Relaxed structures: P-3m1 SrMg2As2(10-11) on I-42d AgInS2(110)

4 cells of SrMg2As2(10-11) on 3 of AgInS2(110), with [11-2-3] along [1-10]; the film is strained by −0.9% and −3.5% in the plane and +1.0% along its normal. The learned potential PET-MAD placed the film on the substrate, for up to three pairs of terminations. DFT then relaxed up to 6 Å on each side of the interface, with the rest of the substrate held and the rest of the film rigid, and the same atoms of each slab alone.

The interface (33 Ag, 48 As, 33 In, 48 Mg, 66 S and 24 Sr atoms), relaxed in r2SCAN+rVV10:
252
Lattice="4.9448 6.6801 0 -16.0092 6.6801 0 0 0 56" pbc="T T F"
S -13.679 7.445 7.078
S -6.695 7.445 7.078
S 0.29 7.445 7.078
S -9.068 4.124 7.591
S -2.084 4.124 7.591
S -11.108 10.804 7.591
Ag -4.291 2.942 8.127
In -8.59 6.461 8.089
In -1.606 6.461 8.089
Ag -13.315 9.622 8.127
Ag -6.331 9.622 8.127
In -10.63 13.141 8.089
Ag -12.809 6.828 9.353
Ag -5.825 6.828 9.353
Ag 1.16 6.828 9.353
S -1.221 0.765 9.604
In -1.015 3.222 9.61
S -10.245 7.445 9.604
S -3.261 7.445 9.604
In -10.039 9.902 9.61
In -3.055 9.902 9.61
S -5.732 4.226 9.719
S 1.252 4.226 9.719
S -7.772 10.906 9.719
S -9.147 4.103 11.64
S -2.163 4.103 11.64
S -11.187 10.783 11.64
In -4.512 3.355 11.688
In 2.472 3.355 11.688
Ag -9 6.637 11.707
Ag -2.015 6.637 11.707
S -13.606 7.553 11.701
S -6.621 7.553 11.701
S 0.363 7.553 11.701
In -6.552 10.035 11.688
Ag -11.04 13.317 11.707
S -5.615 4.209 13.721
S 1.37 4.209 13.721
S -7.655 10.889 13.721
S -1.153 0.801 13.806
Ag -8.005 3.34 13.764
Ag -1.02 3.34 13.764
In -12.517 6.68 13.764
In -5.532 6.68 13.764
In 1.452 6.68 13.764
S -10.178 7.481 13.806
S -3.193 7.481 13.806
Ag -10.044 10.02 13.764
In 0 0 15.842
Ag -4.512 3.34 15.842
Ag 2.472 3.34 15.842
In -9.024 6.68 15.842
In -2.04 6.68 15.842
S -13.67 7.481 15.799
S -6.686 7.481 15.799
S 0.299 7.481 15.799
Ag -6.552 10.02 15.842
S -9.107 4.209 15.884
S -2.123 4.209 15.884
S -11.147 10.889 15.884
S -1.103 0.869 17.877
In -8.005 3.34 17.92
In -1.02 3.34 17.92
Ag -12.517 6.68 17.92
Ag -5.532 6.68 17.92
Ag 1.452 6.68 17.92
S -10.127 7.549 17.877
S -3.143 7.549 17.877
In -10.044 10.02 17.92
S -5.666 4.141 17.962
S 1.319 4.141 17.962
S -7.706 10.821 17.962
Ag 0 0 19.997
In -4.512 3.34 19.997
In 2.472 3.34 19.997
S -9.158 4.141 19.955
S -2.173 4.141 19.955
Ag -9.024 6.68 19.997
Ag -2.04 6.68 19.997
S -13.62 7.549 20.04
S -6.635 7.549 20.04
S 0.35 7.549 20.04
In -6.552 10.02 19.997
S -11.198 10.821 19.955
S -5.615 4.209 22.033
S 1.37 4.209 22.033
S -7.655 10.889 22.033
S -1.153 0.801 22.118
Ag -8.005 3.34 22.075
Ag -1.02 3.34 22.075
In -12.517 6.68 22.075
In -5.532 6.68 22.075
In 1.452 6.68 22.075
S -10.178 7.481 22.118
S -3.193 7.481 22.118
Ag -10.044 10.02 22.075
Ag -13.011 9.97 23.701
S -9.326 4.194 24.017
S -6.79 7.609 23.962
Ag -4.332 3.191 24.106
In -9.024 6.614 24.114
S -13.634 7.581 24.142
In -0.001 0.187 24.215
In -2.017 6.656 24.16
S 0.37 7.356 24.185
S -1.981 4.186 24.27
Ag -6.811 10.143 24.337
S -10.911 11.044 24.296
S -5.744 4.433 25.841
Ag -5.206 6.971 25.827
In -7.975 3.469 25.914
S -1.404 1.001 26.092
S -10.286 7.422 26.073
S -2.921 7.739 26.186
In -9.864 9.853 26.241
Ag -12.672 6.566 26.323
Ag 1.209 6.483 26.535
In -1.311 3.449 26.591
S -7.597 10.687 26.622
S 0.948 4.088 27.471
Ag 4.12 5.84 27.594
S -2.686 5.057 27.816
S -6.822 7.238 27.783
S -11.542 10.142 28.043
S -9.018 4.017 28.09
In -4.947 4.004 28.137
S -14.376 6.467 28.249
S 0.542 8.291 28.22
In -13.66 8.771 28.23
Ag -9.414 6.622 28.305
In -6.207 9.477 28.435
Ag -1.824 7.611 28.727
Mg 0.923 4.155 30.074
Mg -2.811 5.34 30.249
Mg -7.064 7.019 30.152
Mg -10.91 9.103 30.209
As -5.441 4.999 30.702
Sr -12.458 5.699 30.745
Sr -0.207 0.536 30.942
As -9.568 6.878 30.887
As -13.443 8.718 30.911
As -1.361 3.402 31.004
Sr -8.307 3.835 30.976
Sr -4.182 2.077 31.069
As -6.224 9.365 31.163
As -2.143 7.642 31.339
As 1.934 6.06 31.446
As -10.091 11.111 31.556
Mg -4.597 7.307 32.006
Mg -8.66 9.073 32.181
Mg -12.584 10.805 32.248
Mg -0.534 5.621 32.253
Mg -1.584 3.014 33.549
Mg -5.608 4.622 33.469
Mg -9.644 6.377 33.493
Mg -13.629 8.067 33.54
As -8.1 4.343 34.213
As -12.096 6.034 34.236
As -0.072 1.001 34.286
As -4.087 2.671 34.289
Sr -1.96 8.117 34.511
Sr -5.97 9.832 34.519
Sr 2.063 6.466 34.559
As -4.804 6.877 34.636
Sr -9.947 11.49 34.578
As -0.767 5.243 34.844
As -8.746 8.547 34.775
As -12.768 10.229 34.826
Mg 0.759 3.195 35.541
Mg -3.244 4.865 35.541
Mg -7.246 6.535 35.541
Mg -11.248 8.205 35.541
Mg -0.24 0.607 36.92
Mg -4.242 2.277 36.92
Mg -8.244 3.947 36.92
Mg -12.246 5.617 36.92
As 2.231 6.94 37.7
As -1.771 8.61 37.7
As -5.773 10.28 37.7
As -9.776 11.95 37.7
Sr -0.577 5.704 37.942
Sr -4.579 7.374 37.942
Sr -8.581 9.044 37.942
Sr -12.584 10.714 37.942
As 0.615 2.796 38.184
As -3.387 4.467 38.184
As -7.389 6.137 38.184
As -11.391 7.807 38.184
Mg -1.861 2.45 38.963
Mg -5.864 4.12 38.963
Mg -9.866 5.79 38.963
Mg -13.868 7.46 38.963
Mg 2.085 6.542 40.342
Mg -1.917 8.212 40.342
Mg -5.919 9.882 40.342
Mg -9.922 11.552 40.342
As -0.389 6.195 41.122
As -4.391 7.865 41.122
As -8.393 9.536 41.122
As -12.396 11.206 41.122
Sr 0.806 3.289 41.364
Sr -3.197 4.959 41.364
Sr -7.199 6.629 41.364
Sr -11.201 8.299 41.364
As -2.005 2.052 41.606
As -6.007 3.722 41.606
As -10.009 5.392 41.606
As -14.011 7.062 41.606
Mg 4.466 6.715 42.386
Mg 0.463 8.385 42.386
Mg -3.539 10.055 42.386
Mg -7.541 11.725 42.386
Mg -0.535 5.797 43.764
Mg -4.537 7.467 43.764
Mg -8.54 9.137 43.764
Mg -12.542 10.807 43.764
As 0.987 3.768 44.494
As -3.015 5.438 44.494
As -7.017 7.108 44.494
As -11.02 8.778 44.494
Sr -1.824 2.536 44.763
Sr -5.826 4.206 44.763
Sr -9.828 5.876 44.763
Sr -13.831 7.546 44.763
As 4.31 6.308 45.053
As 0.308 7.978 45.053
As -3.695 9.648 45.053
As -7.697 11.318 45.053
Mg 1.825 5.938 45.819
Mg -2.177 7.608 45.819
Mg -6.179 9.278 45.819
Mg -10.182 10.948 45.819
Mg 0.81 3.288 47.098
Mg -3.192 4.958 47.098
Mg -7.195 6.628 47.098
Mg -11.197 8.298 47.098
As -1.648 2.978 47.937
As -5.651 4.648 47.937
As -9.653 6.318 47.937
As -13.655 7.988 47.937
Sr 4.508 6.81 48.215
Sr 0.506 8.48 48.215
Sr -3.496 10.15 48.215
Sr -7.499 11.82 48.215
As 1.693 5.534 48.48
As -2.309 7.204 48.48
As -6.312 8.874 48.48
As -10.314 10.544 48.48
Mg -0.796 5.165 48.942
Mg -4.799 6.835 48.942
Mg -8.801 8.505 48.942
Mg -12.803 10.175 48.942

The strained slab of P-3m1 SrMg2As2(10-11) alone (48 As, 48 Mg and 24 Sr atoms), relaxed in r2SCAN+rVV10:
120
Lattice="4.9448 6.6801 0 -16.0092 6.6801 0 0 0 32" pbc="T T F"
Mg 1.021 3.833 6.71
Mg -2.98 5.504 6.712
Mg -6.984 7.173 6.71
Mg -10.986 8.842 6.712
As -1.466 3.46 7.171
As -5.468 5.13 7.171
As -9.471 6.8 7.172
As -13.473 8.47 7.171
Sr -0.279 0.518 7.44
Sr -4.281 2.188 7.439
Sr -8.284 3.858 7.439
Sr -12.286 5.528 7.439
As 1.874 6.02 7.715
As -2.127 7.689 7.715
As -6.13 9.36 7.714
As -10.132 11.03 7.715
Mg -0.586 5.706 8.557
Mg -4.588 7.376 8.556
Mg -8.59 9.046 8.556
Mg -12.593 10.716 8.555
Mg -1.601 3.057 9.834
Mg -5.603 4.727 9.834
Mg -9.605 6.396 9.834
Mg -13.607 8.067 9.834
As -0.083 1.017 10.6
As -4.085 2.687 10.601
As -8.088 4.356 10.601
As -12.09 6.027 10.601
Sr 2.05 6.46 10.892
Sr -1.952 8.13 10.893
Sr -5.955 9.8 10.894
Sr -9.957 11.47 10.893
As -0.761 5.227 11.162
As -4.764 6.897 11.162
As -8.766 8.567 11.162
As -12.768 10.236 11.161
Mg 0.759 3.196 11.889
Mg -3.243 4.866 11.889
Mg -7.245 6.536 11.889
Mg -11.248 8.206 11.889
Mg -0.239 0.607 13.268
Mg -4.241 2.277 13.268
Mg -8.243 3.947 13.268
Mg -12.246 5.617 13.268
As 2.232 6.941 14.048
As -1.77 8.611 14.048
As -5.773 10.281 14.048
As -9.775 11.951 14.048
Sr -0.576 5.705 14.289
Sr -4.578 7.375 14.289
Sr -8.581 9.045 14.289
Sr -12.583 10.715 14.289
As 0.616 2.797 14.532
As -3.386 4.467 14.532
As -7.388 6.137 14.532
As -11.391 7.807 14.532
Mg -1.861 2.451 15.311
Mg -5.863 4.121 15.311
Mg -9.865 5.791 15.311
Mg -13.868 7.461 15.311
Mg 2.086 6.543 16.69
Mg -1.916 8.213 16.69
Mg -5.919 9.883 16.69
Mg -9.921 11.553 16.69
As -0.388 6.196 17.47
As -4.39 7.866 17.47
As -8.393 9.536 17.47
As -12.395 11.206 17.47
Sr 0.806 3.29 17.712
Sr -3.196 4.96 17.712
Sr -7.198 6.63 17.712
Sr -11.201 8.3 17.712
As -2.004 2.052 17.954
As -6.006 3.722 17.954
As -10.008 5.392 17.954
As -14.011 7.062 17.954
Mg 4.466 6.716 18.733
Mg 0.464 8.386 18.733
Mg -3.538 10.056 18.733
Mg -7.541 11.726 18.733
Mg -0.534 5.797 20.112
Mg -4.537 7.468 20.112
Mg -8.539 9.138 20.112
Mg -12.541 10.808 20.112
As 0.988 3.769 20.841
As -3.014 5.439 20.841
As -7.017 7.109 20.841
As -11.019 8.779 20.841
Sr -1.823 2.537 21.111
Sr -5.825 4.207 21.111
Sr -9.828 5.877 21.111
Sr -13.83 7.547 21.111
As 4.311 6.308 21.401
As 0.309 7.978 21.401
As -3.694 9.648 21.401
As -7.696 11.318 21.401
Mg 1.826 5.938 22.166
Mg -2.176 7.608 22.166
Mg -6.179 9.278 22.166
Mg -10.181 10.948 22.166
Mg 0.811 3.289 23.446
Mg -3.192 4.959 23.446
Mg -7.194 6.629 23.446
Mg -11.196 8.299 23.446
As -1.648 2.979 24.285
As -5.65 4.649 24.285
As -9.652 6.319 24.285
As -13.655 7.989 24.285
Sr 4.509 6.811 24.563
Sr 0.507 8.481 24.563
Sr -3.496 10.151 24.563
Sr -7.498 11.821 24.563
As 1.694 5.535 24.828
As -2.309 7.205 24.828
As -6.311 8.875 24.828
As -10.313 10.545 24.828
Mg -0.796 5.165 25.29
Mg -4.798 6.835 25.29
Mg -8.8 8.505 25.29
Mg -12.803 10.175 25.29
